Relaxed structures: Hg4SrAs2

Superlattices of Hg4SrAs2 and Hg4SrBi2 were built with (0001) interfaces. Each has n planes of As and then n of Bi, and n was varied. Indices refer to the conventional cell of the ordered crystal (R-3m). Each stands free: its atoms and lattice relaxed, so the two kinds of layer share one in-plane lattice. The two pure crystals are given unstrained, in the same structure.

Hg4SrBiAs (R3m), 1 + 1 superlattice, unstable to distortion according to a learned potential, relaxed in PBEsol (VASP):
{"group": "R3m", "cell": {"a": 5.083, "c": 25.065}, "sites": [["As", "3a", 0, 0, 0.2545], ["Bi", "3a", 0, 0, 0.7501], ["Hg", "3a", 0, 0, 0.1417], ["Hg", "3a", 0, 0, 0.387], ["Hg", "3a", 0, 0, 0.6], ["Hg", "3a", 0, 0, 0.8694], ["Sr", "3a", 0, 0, 0.9972]]}

Hg4SrBiAs (R-3m), 2 + 2 superlattice, unstable to distortion according to a learned potential, relaxed in PBEsol (VASP):
{"group": "R-3m", "cell": {"a": 5.081, "c": 50.197}, "sites": [["As", "6c", 0, 0, 0.3748], ["Bi", "6c", 0, 0, 0.1236], ["Hg", "6c", 0, 0, 0.0469], ["Hg", "6c", 0, 0, 0.1847], ["Hg", "6c", 0, 0, 0.3199], ["Hg", "6c", 0, 0, 0.4402], ["Sr", "6c", 0, 0, 0.2554]]}

Hg4SrBi2 (R-3m), relaxed in PBEsol (VASP):
{"group": "R-3m", "cell": {"a": 5.243, "c": 25.43}, "sites": [["Bi", "6c", 0, 0, 0.2511], ["Hg", "6c", 0, 0, 0.1323], ["Hg", "6c", 0, 0, 0.3891], ["Sr", "3a", 0, 0, 0]]}
